Relaxed structures from a DFT study of these cases:
- Rh in place of one Ir atom in the top plane of the Ir(111) surface
- Rh in place of one Ir atom 2.2 Å below the Ir(111) surface
- Rh in place of one Ir atom 4.4 Å below the Ir(111) surface

They can include metastable forms, forms that only their symmetry keeps from distorting, and reference structures, such as a clean host or a free molecule. Many lattices were held, and may come from another functional. Learned potentials proposed many of the starting structures, and made any amorphous part.

A slab (53 Ir and 1 Rh atoms), relaxed in rev-vdW-DF2 with the first 18 atoms held:
54
Lattice="8.1915 0 0 -4.0958 7.0941 0 0 0 24.6" pbc="T T F"
Ir 1.365 0.788 5.5
Ir 4.096 0.788 5.5
Ir 6.826 0.788 5.5
Ir 0 3.153 5.5
Ir 2.731 3.153 5.5
Ir 5.461 3.153 5.5
Ir -1.365 5.518 5.5
Ir 1.365 5.518 5.5
Ir 4.096 5.518 5.5
Ir 0 0 7.73
Ir 2.731 0 7.73
Ir 5.461 0 7.73
Ir -1.365 2.365 7.73
Ir 1.365 2.365 7.73
Ir 4.096 2.365 7.73
Ir -2.73 4.729 7.73
Ir 0 4.729 7.73
Ir 2.73 4.729 7.73
Ir 0.001 1.576 9.939
Ir 2.731 1.576 9.94
Ir 5.46 1.576 9.939
Ir -1.365 3.941 9.943
Ir 1.366 3.941 9.939
Ir 4.095 3.941 9.939
Ir -2.73 6.306 9.939
Ir 0 6.306 9.939
Ir 2.731 6.306 9.939
Ir 1.365 0.789 12.172
Ir 4.096 0.789 12.172
Ir 6.826 0.788 12.169
Ir 0.002 3.152 12.174
Ir 2.731 3.153 12.172
Ir 5.46 3.152 12.174
Ir -1.365 5.519 12.174
Ir 1.366 5.518 12.169
Ir 4.096 5.518 12.169
Ir 0.004 0.003 14.389
Ir 2.731 0.007 14.395
Ir 5.457 0.003 14.389
Ir -1.365 2.366 14.382
Ir 1.372 2.361 14.395
Ir 4.09 2.362 14.395
Ir -2.729 4.729 14.383
Ir 0 4.729 14.382
Ir 2.731 4.725 14.389
Ir -0.014 1.577 16.563
Rh 2.732 1.576 16.592
Ir 5.477 1.577 16.563
Ir -1.364 3.941 16.566
Ir 1.359 3.954 16.563
Ir 4.104 3.954 16.563
Ir -2.737 6.294 16.563
Ir 0.008 6.294 16.563
Ir 2.731 6.306 16.57

A slab (53 Ir and 1 Rh atoms), relaxed in rev-vdW-DF2 with the first 18 atoms held:
54
Lattice="8.1915 0 0 -4.0958 7.0941 0 0 0 24.6" pbc="T T F"
Ir 1.365 0.788 5.5
Ir 4.096 0.788 5.5
Ir 6.826 0.788 5.5
Ir 0 3.153 5.5
Ir 2.731 3.153 5.5
Ir 5.461 3.153 5.5
Ir -1.365 5.518 5.5
Ir 1.365 5.518 5.5
Ir 4.096 5.518 5.5
Ir 0 0 7.73
Ir 2.731 0 7.73
Ir 5.461 0 7.73
Ir -1.365 2.365 7.73
Ir 1.365 2.365 7.73
Ir 4.096 2.365 7.73
Ir -2.73 4.729 7.73
Ir 0 4.729 7.73
Ir 2.73 4.729 7.73
Ir -0.002 1.575 9.94
Ir 2.733 1.575 9.94
Ir 5.461 1.577 9.939
Ir -1.365 3.941 9.939
Ir 1.366 3.944 9.94
Ir 4.096 3.941 9.939
Ir -2.73 6.306 9.939
Ir 0 6.305 9.939
Ir 2.731 6.306 9.939
Ir 1.366 0.788 12.17
Ir 4.094 0.79 12.168
Ir 6.828 0.79 12.168
Ir 5.461 3.15 12.172
Ir 0 3.153 12.17
Ir 2.731 3.154 12.17
Ir -1.362 5.52 12.172
Ir 1.365 5.516 12.168
Ir 4.093 5.52 12.172
Ir 0.002 0.001 14.387
Ir 2.729 0.001 14.387
Rh 5.461 0.001 14.376
Ir -1.364 2.367 14.387
Ir 1.366 2.365 14.383
Ir 4.095 2.367 14.387
Ir -2.73 4.73 14.388
Ir 0 4.729 14.387
Ir 2.731 4.729 14.387
Ir -0.004 1.574 16.564
Ir 2.737 1.573 16.563
Ir 5.462 1.576 16.563
Ir -1.36 3.939 16.568
Ir 1.367 3.948 16.563
Ir 4.093 3.939 16.568
Ir -2.729 6.311 16.568
Ir 0.001 6.305 16.563
Ir 2.732 6.306 16.563

A slab (53 Ir and 1 Rh atoms), relaxed in rev-vdW-DF2 with the first 18 atoms held:
54
Lattice="8.1915 0 0 -4.0958 7.0941 0 0 0 24.6" pbc="T T F"
Ir 1.365 0.788 5.5
Ir 4.096 0.788 5.5
Ir 6.826 0.788 5.5
Ir 0 3.153 5.5
Ir 2.731 3.153 5.5
Ir 5.461 3.153 5.5
Ir -1.365 5.518 5.5
Ir 1.365 5.518 5.5
Ir 4.096 5.518 5.5
Ir 0 0 7.73
Ir 2.731 0 7.73
Ir 5.461 0 7.73
Ir -1.365 2.365 7.73
Ir 1.365 2.365 7.73
Ir 4.096 2.365 7.73
Ir -2.73 4.729 7.73
Ir 0 4.729 7.73
Ir 2.73 4.729 7.73
Ir 0 1.577 9.937
Ir 2.73 1.573 9.94
Ir 5.461 1.577 9.937
Ir -1.365 3.941 9.937
Ir 1.362 3.943 9.94
Ir 4.099 3.943 9.94
Ir -2.73 6.306 9.937
Ir 0 6.306 9.937
Ir 2.73 6.306 9.937
Ir 1.363 0.791 12.168
Ir 4.096 0.791 12.167
Ir 6.825 0.789 12.168
Ir 0.001 3.151 12.167
Ir 2.73 3.153 12.168
Ir 5.459 3.151 12.167
Rh -1.366 5.518 12.166
Ir 1.367 5.518 12.168
Ir 4.092 5.518 12.167
Ir -1.367 2.368 14.381
Ir 1.363 2.365 14.384
Ir 4.094 2.365 14.384
Ir -2.731 4.731 14.385
Ir -0.004 4.731 14.384
Ir 2.728 4.73 14.384
Ir -4.095 7.093 14.381
Ir -1.367 7.093 14.384
Ir 1.361 7.093 14.382
Ir -0.004 1.576 16.564
Ir 2.728 1.579 16.562
Ir 5.46 1.577 16.565
Ir -1.367 3.942 16.565
Ir 1.364 3.943 16.563
Ir 4.092 3.942 16.562
Ir -2.732 6.307 16.565
Ir -0.003 6.307 16.565
Ir 2.729 6.309 16.564
